Relaxed structures: amorphous SiO2/HfO2 with an oxide layer of 75% Ta and 25% Te

Each slab has the added oxide between SiO2 below and HfO2 above. Learned potentials melted, quenched and relaxed it. DFT then relaxed only its middle, for up to 12 steps.

A slab (Hf24O115Si24Ta6Te2), relaxed in r2SCAN:
171
Lattice="10.5 0 0 0 10.5 0 0 0 30" pbc="T T F"
O 0.84 8.941 5.282
O 9.098 7.178 5.524
O 3.725 9.862 5.545
O 5.346 7.885 5.601
O 6.382 10.398 5.736
O 1.665 0.791 5.849
O 8.989 4.465 5.787
O 8.192 1.866 5.942
O 2.261 3.598 6.013
O 4.191 5.452 5.977
O 6.791 5.821 6.002
Si 2.143 9.735 5.986
Si 9.937 8.491 6.061
Si 5.168 9.394 6.169
O 8.937 9.77 6.151
Si 8.383 5.905 6.271
Si 7.77 0.373 6.45
Si 5.375 6.476 6.4
Si 1.586 2.216 6.611
Si 9.028 3.075 6.638
O 0.037 2.566 6.817
Si 2.922 4.879 6.805
O 1.899 6.135 7.044
O 2.336 8.826 7.347
O 10.449 7.977 7.516
Si 1.474 7.513 7.824
O 5.347 9.317 7.797
O 8.534 5.994 7.896
O 7.542 0.557 8.045
O 2.355 1.893 7.997
O 5.153 6.781 7.997
O 8.458 3.424 8.136
O 3.437 4.273 8.236
Si 5.214 8.133 8.912
Si 8.52 4.809 9.007
Si 2.932 2.97 9.051
O 1.659 7.248 9.405
Si 7.667 0.72 9.659
O 7.134 4.879 9.819
O 3.922 8.412 9.824
O 1.714 3.597 9.938
O 9.853 4.836 9.912
O 3.93 2.153 9.969
O 6.407 7.911 9.958
O 6.121 0.886 10.065
O 8.475 9.916 10.239
O 8.336 1.965 10.499
Si 2.613 7.868 10.563
Si 0.525 4.164 10.844
Si 5.132 1.804 10.958
Si 6.678 4.543 11.326
O 1.83 9.081 11.308
O 5.673 3.276 11.435
Si 6.444 7.547 11.534
O 10.367 2.951 11.686
O 2.988 6.768 11.7
Si 8.526 9.384 11.779
Si 8.802 2.663 11.899
O 0.935 5.259 11.947
O 6.096 5.981 11.883
O 8.005 7.838 11.92
O 8.002 4.083 12.134
O 4.881 0.769 12.201
O 5.474 8.584 12.358
O 2.627 2.318 12.495
O 9.984 9.509 12.454
O 7.404 10.274 12.539
Si 1.018 9.038 12.713
Si 1.916 6.193 12.809
Si 5.832 10.114 12.886
O 8.619 1.873 13.288
O 1.082 7.529 13.315
O 1.715 10.054 13.786
Ta 2.306 1.437 13.947
O 2.552 5.444 14.079
O 5.598 10.408 14.443
O 0.758 2.208 14.659
Te 6.771 6.375 14.891
O 6.658 8.221 14.941
Hf 9.381 2.181 15.062
O 3.432 2.021 15.341
O 9.108 4.007 15.636
O 5.109 5.897 15.572
Hf 3.135 5.382 15.975
Ta 5.599 9.498 16.154
O 3.765 9.56 16.209
O 7.968 6.332 16.355
O 2.629 7.12 16.491
O 9.244 1 16.622
Hf 1.967 8.969 16.802
O 6.773 3.846 17.039
O 1.722 4.134 17.024
O 1.474 0.537 17.099
O 0.158 8.001 17.144
Hf 2.711 2.339 17.164
O 6.11 0.355 17.271
O 4.201 3.976 17.297
Ta 8.383 4.671 17.268
O 5.926 8.022 17.425
Hf 10.31 1.029 18.255
O 9.415 3.208 18.289
O 3.842 1.591 18.622
O 9.662 5.882 18.608
Ta 5.482 4.246 18.655
O 1.991 8.778 18.789
O 1.364 2.386 18.947
O 7.2 5.397 18.853
O 4.8 6.114 18.93
Ta 0.236 7.683 18.946
O 10.032 9.606 19.033
O 1.577 6.107 19.063
O 4.498 9.416 19.092
O 6.521 2.547 19.183
Hf 0.528 4.277 19.176
Hf 5.659 0.665 19.29
Ta 5.641 7.873 19.284
O 7.03 9.422 19.336
O 9.33 1.127 20.104
O 4.289 3.731 20.062
O 9.357 7.708 20.418
Hf 2.916 2.261 20.474
Hf 8.057 2.659 20.535
Hf 8.263 5.884 20.509
Te 3.006 6.157 20.537
Hf 2.977 9.547 20.532
Hf 8.552 9.725 20.505
O 9.496 4.217 20.638
O 6.77 7.377 20.847
O 4.149 7.755 20.773
O 1.673 0.573 20.949
O 4.25 0.68 20.878
O 1.675 4.076 20.913
O 7.01 0.772 21.002
O 1.648 7.633 21.002
O 6.922 4.299 21.077
O 2.807 2.431 22.636
O 8.055 2.442 22.628
O 2.809 5.937 22.635
O 8.059 5.928 22.628
O 2.805 9.433 22.636
O 8.053 9.43 22.627
O 0.281 2.435 22.822
O 5.529 2.435 22.822
O 0.284 5.936 22.827
O 5.532 5.934 22.82
O 0.279 9.435 22.822
O 5.528 9.435 22.823
Hf 1.398 0.685 23.118
Hf 6.645 0.685 23.111
Hf 1.401 4.185 23.118
Hf 6.652 4.184 23.113
Hf 1.4 7.686 23.12
Hf 6.647 7.685 23.11
Hf 4.066 2.433 24.218
Hf 9.313 2.434 24.212
Hf 4.069 5.933 24.216
Hf 9.313 5.932 24.214
Hf 4.063 9.433 24.219
Hf 9.312 9.433 24.211
O 2.772 0.683 24.59
O 5.215 0.684 24.643
O 8.022 0.686 24.576
O 10.462 0.684 24.64
O 2.777 4.186 24.588
O 5.219 4.184 24.641
O 8.025 4.186 24.589
O 10.466 4.183 24.642
O 2.775 7.686 24.591
O 5.217 7.683 24.639
O 8.023 7.682 24.58
O 10.464 7.686 24.643

A slab (Hf24O115Si24Ta6Te2), relaxed in r2SCAN:
171
Lattice="10.5 0 0 0 10.5 0 0 0 30" pbc="T T F"
O 9.739 0.756 5.255
O 1.187 9.284 5.385
O 9.006 8.667 5.583
O 8.738 3.546 5.682
O 8.251 6.157 5.667
Si 10.173 9.781 5.841
O 2.245 6.961 6.042
O 3.973 8.956 5.984
O 6.047 0.08 6.1
Si 9.345 2.083 6.166
O 5.645 2.652 6.192
O 3.972 4.904 6.191
O 6.487 8.022 6.253
Si 2.411 8.58 6.257
Si 8.047 7.609 6.38
Si 8.325 4.835 6.604
O 3.032 2.526 6.71
Si 5.438 9.182 6.66
O 0.265 2.458 6.832
Si 4.377 3.445 6.823
Si 6.451 1.424 6.904
O 8.058 1.578 7.026
Si 2.793 5.747 6.97
O 1.712 4.614 7.442
Si 1.647 2.975 7.464
O 6.914 4.845 7.451
O 10.213 9.863 7.463
O 9.506 5.06 7.716
O 2.159 9.079 7.793
O 8.411 7.379 7.989
O 3.34 6.514 8.283
O 5.422 9.258 8.303
O 5.941 1.275 8.437
O 4.755 3.789 8.384
O 0.404 7.352 8.386
Si 0.667 8.96 8.406
Si 9.608 6.411 8.615
Si 6.05 4.673 8.832
O 1.731 2.239 8.894
Si 5.531 10.499 9.332
O 5.358 5.943 9.679
O 7.089 3.932 9.806
Si 3.763 6.414 9.839
O 1.051 9.505 9.857
O 4.16 0.207 10.115
O 9.612 6.224 10.203
O 3.33 7.888 10.419
Si 1.442 2.223 10.503
O 6.622 10.244 10.48
O 1.071 3.707 10.944
O 2.962 5.426 10.852
Si 2.021 8.743 10.923
O 8.637 2.151 11.047
O 9.099 9.874 11.031
O 0.403 1.179 11.166
Si 7.497 3.272 11.225
O 2.817 1.96 11.3
Te 7.568 8.793 11.308
Si 3.575 0.582 11.571
Si 10.254 6.732 11.634
O 0.903 7.851 11.643
Si 9.407 0.876 11.72
O 6.228 2.457 11.774
Si 1.874 4.75 11.887
O 2.605 9.839 11.954
O 7.938 4.504 12.191
O 0.552 5.563 12.362
O 8.913 7.179 12.421
O 4.539 0.837 12.826
O 7.106 9.25 13.021
Si 5.565 2.062 13.188
O 9.079 0.659 13.279
O 2.574 4.348 13.267
O 4.929 3.438 13.683
Ta 8.12 5.674 13.697
O 6.645 6.662 14.177
O 6.531 1.464 14.319
Si 3.693 4.154 14.453
O 9.733 6.149 14.602
Hf 7.673 10.438 14.627
O 7.919 4.273 14.904
O 4.225 5.594 15
Te 2.541 9.72 15.107
O 3.643 8.144 15.248
O 3.191 3.149 15.602
Ta 5.284 7.085 15.636
O 0.883 8.474 15.556
O 6.277 8.925 15.665
O 4.004 0.13 16.091
O 8.829 0.067 16.23
O 1.418 0.31 16.295
Ta 10.397 6.802 16.252
O 5.776 3.458 16.53
Ta 7.455 4.176 16.767
O 6.311 5.959 16.847
Hf 4.367 2.14 16.896
O 6.146 0.942 17.118
O 9.05 5.551 17.128
O 9.382 8.117 17.08
Ta 10.487 9.788 17.091
O 1.342 6.217 17.213
O 8.349 2.65 17.283
Ta 5.422 9.68 17.405
O 4.895 7.694 17.513
O 1.094 8.959 18.364
Hf 7.964 1.075 18.472
O 6.954 9.626 18.61
O 4.065 9.954 18.641
O 9.796 0.078 18.715
O 3.954 2.669 18.67
O 7.154 4.59 18.8
Hf 5.513 6.15 18.947
O 0.185 4.636 19.047
O 3.593 5.357 19.024
Hf 8.965 5.83 19.201
Hf 1.683 6.137 19.253
O 7.383 7.026 19.586
O 6.551 1.77 19.686
O 10.269 7.17 19.797
O 8.986 2.314 19.963
O 5.076 7.625 20.211
Hf 0.235 9.134 20.218
Hf 3.461 3.642 20.317
O 2.229 7.676 20.311
O 1.872 2.391 20.361
Hf 3.6 9.119 20.428
Hf 0.178 3.279 20.497
Hf 7.187 3.382 20.498
Hf 6.937 8.789 20.497
O 5.41 4.542 20.794
O 8.822 4.744 20.94
O 1.856 4.873 20.932
O 8.787 9.658 20.886
O 1.843 10.125 20.946
O 5.403 10.019 21.014
O 0.09 3.553 22.577
O 3.615 3.553 22.579
O 7.103 3.551 22.582
O 0.105 8.803 22.575
O 3.625 8.805 22.572
O 7.115 8.802 22.577
O 0.106 0.831 22.768
O 3.61 0.832 22.766
O 7.109 0.832 22.775
O 0.107 6.079 22.775
O 3.613 6.08 22.776
O 7.109 6.081 22.781
Hf 1.857 4.972 23.059
Hf 5.36 4.967 23.068
Hf 8.855 4.966 23.066
Hf 1.859 10.222 23.052
Hf 5.361 10.218 23.056
Hf 8.857 10.217 23.058
Hf 0.102 2.304 24.16
Hf 3.607 2.303 24.16
Hf 7.105 2.304 24.168
Hf 0.111 7.556 24.161
Hf 3.616 7.558 24.16
Hf 7.113 7.558 24.167
O 1.849 3.602 24.527
O 5.354 3.6 24.545
O 8.848 3.601 24.543
O 1.866 8.856 24.524
O 5.366 8.854 24.535
O 8.861 8.853 24.538
O 1.856 1.163 24.578
O 5.352 1.157 24.583
O 8.857 1.158 24.585
O 1.862 6.416 24.584
O 5.36 6.412 24.592
O 8.864 6.41 24.589

A slab (Hf24O115Si24Ta6Te2), relaxed in r2SCAN:
171
Lattice="10.5 0 0 0 10.5 0 0 0 30" pbc="T T F"
O 8.508 2.124 5.402
O 8 7.351 5.413
O 0.157 7.94 5.37
O 2.84 7.321 5.452
O 0.565 1.267 5.557
O 5.884 2.443 5.642
O 5.411 6.386 5.617
O 2.162 9.77 5.566
O 3.276 1.653 5.773
O 7.429 4.682 5.77
O 9.048 9.944 5.768
Si 1.643 8.293 5.949
Si 9.534 1 6.035
Si 9.2 8.319 6.019
Si 7.337 3.072 6.076
Si 6.974 6.236 6.089
Si 1.981 0.748 6.182
Si 3.934 6.487 6.311
O 3.195 5.057 6.536
Si 4.66 1.943 6.591
O 4.979 0.571 7.407
O 1.437 8.235 7.546
O 9.583 1.3 7.638
O 9.196 7.953 7.622
O 7.467 2.858 7.684
O 4.41 3.12 7.681
O 7.012 6.582 7.69
O 1.915 0.639 7.827
Si 3.121 4.091 7.824
O 4.149 7.168 7.753
O 1.792 3.168 7.956
O 7.395 0.229 8.254
Si 8.22 1.629 8.442
Si 8.152 7.243 8.65
Si 5.835 0.018 8.66
Si 1.863 1.843 8.919
O 5.429 8.96 8.888
Si 1.446 8.228 9.11
Si 4.314 7.843 9.223
O 3.505 4.719 9.258
O 8.649 5.974 9.537
O 1.038 6.723 9.595
O 2.928 8.602 9.626
O 7.771 8.367 9.749
O 3.271 2.211 9.801
O 0.376 9.223 9.796
O 8.271 2.139 9.969
O 5.806 3.249 10.013
O 5.571 0.648 10.1
O 0.827 1.686 10.172
Si 4.207 3.536 10.191
O 4.575 6.856 10.512
Si 7.132 2.894 10.887
Si 8.583 5.646 11.131
Si 0.907 6.405 11.17
Si 7.829 8.539 11.364
Si 0.198 9.223 11.412
O 7.783 4.279 11.459
O 10.171 5.399 11.5
O 4.279 4.353 11.616
Si 5.877 0.427 11.674
O 2.269 5.801 11.721
Si 1.175 1.444 11.772
Si 3.928 5.959 11.773
O 9.142 9.416 11.774
O 7.974 6.98 11.884
O 6.603 9.475 11.881
O 6.737 1.789 12.041
O 0.65 7.781 11.995
O 1.191 10.329 12.012
O 2.456 2.245 12.303
O 4.438 0.467 12.421
O 10.478 1.825 12.857
O 4.264 6.549 13.202
Te 3.883 1.722 13.791
Te 1.044 4.376 13.859
O 10.148 5.543 14.306
O 2.388 0.902 14.559
Ta 0.277 1.335 14.712
O 5.203 0.654 14.816
O 2.125 5.54 14.864
O 0.706 3.115 15.291
Hf 4.035 6.565 15.272
O 9.113 1.069 15.372
O 5.464 5.17 15.389
O 9.61 8.153 15.354
Ta 0.43 6.935 15.511
O 2.032 8.023 15.658
O 4.822 8.294 15.743
O 0.592 10.218 15.719
O 7.31 9.452 16.008
Ta 5.553 9.991 16.214
O 4.076 2.899 16.655
Hf 9.136 9.786 16.659
O 6.974 3.203 16.965
Ta 5.431 4.195 16.996
Ta 1.952 9.554 17.029
O 3.686 10.352 17.052
O 3.797 5.982 17.217
O 0.202 6.329 17.182
O 5.994 0.651 17.678
O 0.215 8.984 17.812
O 1.57 0.768 17.931
O 9.002 0.656 18.208
Hf 3.604 1.661 18.279
O 2.314 8.235 18.4
O 6.037 5.462 18.488
O 8.536 8.488 18.525
Hf 7.241 1.942 18.668
O 5.572 8.221 18.713
O 9.036 3.113 18.805
O 2.054 2.95 18.908
O 5.29 2.952 18.865
Hf 3.858 7.091 18.956
Ta 0.229 7.333 18.996
Hf 0.183 1.89 19.084
O 9.214 6.089 19.312
Hf 7.263 7.034 19.253
O 1.465 6.079 19.627
O 4.135 0.496 19.768
O 7.143 0.369 20.116
O 3.883 5.523 20.172
Hf 8.87 9.805 20.218
Hf 5.375 9.63 20.336
Hf 2.191 4.302 20.388
Hf 5.503 4.32 20.367
Hf 8.845 4.383 20.377
O 10.341 0.638 20.466
O 7.247 3.055 20.641
O 10.412 8.262 20.596
O 0.236 3.426 20.714
O 7.163 5.609 20.714
O 3.978 8.206 20.747
O 7.254 8.343 20.8
O 3.781 3.164 20.904
O 5.479 4.278 22.448
O 8.98 4.272 22.446
O 1.982 9.52 22.45
O 5.48 9.527 22.446
O 8.977 9.523 22.447
O 1.981 4.271 22.451
O 1.979 1.742 22.642
O 8.98 1.745 22.642
O 5.479 1.75 22.64
O 1.979 6.992 22.644
O 5.479 7 22.647
O 8.98 6.995 22.637
Hf 0.231 2.859 22.932
Hf 3.729 2.863 22.932
Hf 7.23 2.864 22.929
Hf 0.23 8.109 22.929
Hf 3.728 8.112 22.934
Hf 7.23 8.114 22.93
Hf 1.979 0.273 24.034
Hf 5.479 0.277 24.03
Hf 8.978 0.274 24.032
Hf 1.979 5.523 24.035
Hf 5.479 5.526 24.035
Hf 8.979 5.525 24.029
O 0.229 4.229 24.403
O 3.73 4.231 24.407
O 7.23 4.231 24.403
O 0.228 9.479 24.401
O 3.731 9.481 24.407
O 7.23 9.482 24.405
O 0.229 1.421 24.461
O 3.729 1.422 24.458
O 7.228 1.424 24.456
O 0.227 6.672 24.458
O 3.727 6.672 24.462
O 7.232 6.674 24.457

A slab (Hf24O115Si24Ta6Te2), relaxed in r2SCAN:
171
Lattice="10.5 0 0 0 10.5 0 0 0 30" pbc="T T F"
O 2.934 7.616 5.158
O 2.021 5.082 5.312
O 2.283 10.496 5.526
O 10.009 3.853 5.677
O 4.697 5.555 5.716
Si 3.159 6.142 5.842
O 1.854 2.555 5.932
O 7.084 4.106 5.933
Si 2.674 8.983 6.04
Si 1.091 3.98 6.11
O 6.705 0.15 6.291
Si 2.622 1.268 6.51
O 4.266 1.364 6.498
Si 8.585 3.684 6.523
O 9.384 10.019 6.487
Si 6.032 5.204 6.606
O 4.204 9.258 6.617
Si 5.177 0.056 6.897
O 8.49 2.088 6.867
O 6.965 6.523 6.86
O 1.292 8.655 6.872
Si 8.154 0.487 7.018
O 9.471 7.399 7.09
Si 10.236 8.835 7.283
O 2.877 6.383 7.429
O 1.141 4.42 7.676
O 8.774 4.814 7.704
Si 8.352 6.4 7.722
O 2.164 1.002 8.07
O 5.543 4.683 8.08
Si 2.068 5.465 8.493
O 5.476 10.496 8.46
O 8.065 0.122 8.596
O 10.206 9.215 8.863
O 8.056 7.597 9.01
O 3.179 4.398 9.091
Si 8.623 9.154 9.32
Si 4.717 4.68 9.483
Si 2.521 0.579 9.601
O 3.282 9.606 9.644
O 1.201 6.111 9.67
Si 4.713 10.414 9.884
O 3.896 1.338 10.108
Te 9.508 3.014 10.076
O 5.623 3.556 10.213
O 4.665 5.997 10.414
O 0.51 3.832 10.482
O 1.273 0.713 10.587
O 7.363 1.757 10.752
O 8.527 9.659 10.843
O 8.165 4.149 11.141
O 5.664 9.938 11.085
Si 6.665 3.157 11.327
Si 1.021 5.931 11.351
O 9.889 6.32 11.428
Si 8.252 0.589 11.533
O 9.657 1.54 11.602
O 2.403 6.774 11.714
Si 3.819 5.938 11.863
Si 0.776 0.96 12.138
O 7.366 6.601 12.063
O 3.481 4.417 12.202
Si 8.657 5.634 12.237
O 0.979 4.929 12.634
Si 5.995 10.128 12.704
O 1.47 2.19 12.805
O 6.164 3.184 12.784
O 7.509 0.277 12.884
O 4.84 6.617 12.909
O 0.385 10.172 12.989
O 5.038 0.731 13.301
Si 6.33 7.093 13.266
O 6.153 8.7 13.373
O 8.755 4.903 13.625
Ta 2.153 3.852 13.714
O 3.64 2.76 14.392
Ta 5.387 2.304 14.462
O 6.948 6.564 14.631
O 3.11 5.35 14.655
O 7.396 2.568 14.902
Ta 0.308 9.647 14.982
O 0.621 7.833 15.117
O 9.055 0.003 15.169
O 1.183 3.665 15.291
O 1.697 0.199 15.438
O 5.619 4.247 15.402
Hf 7.643 4.746 15.384
O 5.327 1.084 15.896
Ta 8.623 1.642 16.061
Ta 4.169 5.512 16.16
O 9.032 3.633 16.379
O 10.452 1.811 16.582
O 5.271 7.027 16.625
O 0.173 5.522 16.695
O 2.702 6.51 17.05
Te 6.908 7.856 17.111
O 0.212 9.374 17.059
Ta 0.485 3.757 17.15
O 7.657 5.84 17.166
Hf 0.75 7.351 17.213
Si 4.892 0.327 17.264
O 3.383 10.144 17.369
O 5.861 9.531 17.49
Hf 1.333 0.575 17.562
O 7.778 1.308 17.622
O 4.003 4.403 17.636
O 2.079 2.459 17.676
O 4.808 1.493 18.388
O 1.599 4.514 18.806
O 9.975 6.95 18.82
O 9.754 3.938 18.901
O 10.227 1.142 18.973
O 7.097 7.511 18.998
O 1.865 7.824 18.953
Hf 3.124 5.912 19.064
Hf 3.525 2.757 19.232
Hf 8.267 5.54 19.232
O 7.265 3.785 19.34
O 4.436 7.411 19.316
Hf 3.472 9.275 19.318
Hf 8.385 2.158 19.401
O 2.115 0.334 19.476
O 4.284 4.512 20.051
O 5.252 9.779 20.175
Hf 0.59 4.183 20.6
Hf 0.555 7.541 20.587
O 10.363 9.322 20.615
O 7.476 1.003 20.687
Hf 5.844 7.837 20.716
Hf 0.438 0.683 20.778
O 1.941 2.611 20.789
O 2.042 5.908 20.838
O 7.09 5.752 20.93
O 4.461 2.166 21.039
O 9.731 2.539 21.143
O 9.746 5.786 21.058
O 2.765 8.909 21.099
Hf 5.602 4.439 21.66
Hf 5.739 0.738 21.756
O 4.779 6.502 21.913
O 7.271 7.839 22.208
O 6.669 2.934 22.358
O 1.668 0.475 22.499
O 5.196 9.167 22.5
O 9.679 0.45 22.622
O 1.304 4.331 22.624
O 1.522 7.591 22.639
Hf 2.88 2.339 22.761
Hf 8.486 2.196 22.913
O 3.928 4.157 22.914
Hf 2.822 5.952 22.938
Hf 8.519 6.019 22.879
O 9.565 7.809 22.877
Hf 3.111 9.376 22.948
O 9.174 4.115 23.118
O 4.107 0.8 23.186
O 7.178 0.612 23.282
Hf 8.181 9.319 23.284
O 6.61 5.532 23.658
Hf 5.736 7.396 23.737
O 3.741 7.542 23.999
Hf 0.487 0.549 24.212
Hf 0.311 4.164 24.318
Hf 0.425 7.702 24.337
O 1.699 2.381 24.424
O 9.695 2.199 24.606
O 1.692 5.806 24.647
O 1.78 9.427 24.578
O 9.715 5.989 24.659
O 7.012 8.522 24.689
O 9.753 9.459 24.762

A slab (Hf24O115Si24Ta6Te2), relaxed in r2SCAN:
171
Lattice="10.5 0 0 0 10.5 0 0 0 30" pbc="T T F"
O 0.076 7.246 5.218
O 2.615 6.814 5.394
O 7.717 6.801 5.747
O 3.907 4.44 5.798
O 5.443 2.107 5.885
O 6.523 4.466 5.935
O 1.752 9.341 5.86
O 3.986 0.092 6.044
O 5.176 6.732 6.036
Si 1.427 7.761 5.969
Si 9.23 7.217 6.147
Si 3.738 6.014 6.226
O 6.92 10.473 6.23
O 9.103 8.836 6.333
Si 5.208 3.607 6.361
Si 6.545 5.991 6.503
Si 5.449 0.635 6.564
Si 2.524 10.424 6.791
O 1.488 1.186 7.017
Si 8.323 10.082 7
O 9.348 0.839 7.202
O 10.342 3.313 7.231
O 9.539 5.99 7.191
O 1.266 7.563 7.586
Si 0.108 1.765 7.712
O 3.376 6.123 7.811
O 5.057 3.62 7.978
Si 10.142 4.735 8.012
O 5.37 0.556 8.183
O 6.45 5.825 8.154
O 2.964 9.984 8.31
O 7.96 9.428 8.427
O 1.083 5.178 8.622
Si 2.001 6.512 8.582
Si 5.653 4.68 9.041
Si 4.172 0.146 9.189
O 9.063 4.121 9.171
O 0.35 2.032 9.285
O 8.081 1.417 9.433
Si 8.394 10.334 9.827
O 6.642 3.692 9.855
O 2.243 7.279 9.937
Si 8.076 2.979 9.954
O 4.85 5.552 10.148
O 2.595 3.34 10.243
O 4.25 9.3 10.159
O 4.167 1.319 10.269
O 10.013 10.242 10.279
Si 1.067 2.824 10.484
Si 3.068 8.382 10.829
O 7.46 9.786 11.034
Si 3.296 2.236 11.221
O 1.684 1.416 11.29
Te 9.603 6.017 11.267
O 0.297 3.844 11.395
O 8.942 7.782 11.439
O 1.866 9.342 11.369
O 8.362 2.736 11.52
O 6.364 7.363 11.476
Si 0.66 10.419 11.477
Si 5.069 6.392 11.562
O 3.832 7.416 11.864
Si 7.509 8.41 11.936
O 8.073 5.201 12.1
O 4.074 2.778 12.488
O 5.15 5.262 12.705
Si 8.184 3.7 12.828
O 2.574 4.842 12.758
O 0.126 6.139 12.77
O 10.493 0.151 12.867
Si 3.992 4.269 13.295
Ta 0.884 4.294 13.501
O 7.576 8.641 13.534
O 9.509 3.713 13.713
O 1.362 2.546 13.806
O 6.987 3.162 13.774
Hf 0.019 1.181 14.687
Te 8.913 7.931 14.839
O 4.017 4.202 14.876
O 8.636 1.522 15.042
O 8 6.326 15.116
Si 7.301 2.388 15.214
O 0.91 5.134 15.16
O 0.278 9.942 15.592
O 6.137 1.36 15.757
O 8.318 8.85 16.331
O 0.974 1.718 16.385
O 7.244 3.443 16.445
O 5.76 5.658 16.728
Hf 3.971 4.961 16.754
O 2.474 6.537 16.928
O 2.78 9.587 16.859
Ta 0.593 5.234 17.044
Hf 7.64 5.464 16.973
O 9.733 6.662 17.149
Ta 1.144 0.08 17.268
O 9.742 3.971 17.274
O 2.118 4.051 17.429
O 4.812 8.011 17.435
Ta 5.804 1.84 17.584
O 4.509 3.144 17.615
Ta 2.789 8.101 18.002
O 0.853 8.537 18.035
Hf 9.211 8.52 18.219
O 5.086 0.246 18.323
O 7.337 7.255 18.372
O 10.089 0.08 18.506
Ta 5.848 8.735 18.787
O 2.133 0.68 18.852
O 7.109 1.988 18.893
O 7.824 4.785 18.931
O 3.921 5.406 18.897
O 7.574 9.712 18.899
O 0.555 5.217 19.059
Hf 2.681 3.706 19.395
Hf 9.534 3.698 19.391
O 3.966 8.806 19.563
O 0.904 2.771 19.805
O 2.191 7.311 19.876
O 9.381 7.465 20.007
O 3.881 2.362 20.125
Hf 3.848 0.431 20.265
Hf 0.473 0.821 20.335
Hf 7.476 6.171 20.344
Hf 7.681 0.669 20.403
O 5.906 7.585 20.375
O 9.153 2.09 20.476
Hf 4.119 6.463 20.541
Hf 0.531 6.49 20.562
O 5.798 10.366 20.869
O 2.396 4.993 20.986
O 9.322 5.01 20.965
O 5.779 5.171 20.958
O 9.334 10.138 20.984
O 2.121 10.267 21.066
O 0.534 0.926 22.607
O 4.025 0.926 22.606
O 7.531 0.922 22.604
O 0.537 6.174 22.588
O 4.02 6.174 22.589
O 7.531 6.168 22.586
O 0.532 3.644 22.799
O 4.032 3.645 22.8
O 7.532 3.639 22.79
O 0.535 8.898 22.79
O 4.031 8.899 22.79
O 7.532 8.894 22.783
Hf 2.282 4.762 23.078
Hf 5.783 4.756 23.073
Hf 9.282 4.755 23.073
Hf 2.283 10.018 23.087
Hf 5.783 10.012 23.082
Hf 9.284 10.011 23.082
Hf 0.532 2.175 24.194
Hf 4.032 2.175 24.193
Hf 7.532 2.173 24.19
Hf 0.534 7.422 24.174
Hf 4.031 7.423 24.175
Hf 7.533 7.42 24.169
O 5.781 6.127 24.54
O 9.284 6.125 24.541
O 2.281 0.879 24.569
O 5.783 0.876 24.559
O 9.282 0.874 24.562
O 2.282 3.324 24.613
O 5.785 3.321 24.612
O 9.279 3.32 24.611
O 2.281 6.129 24.553
O 2.283 8.572 24.606
O 5.784 8.568 24.601
O 9.281 8.565 24.599
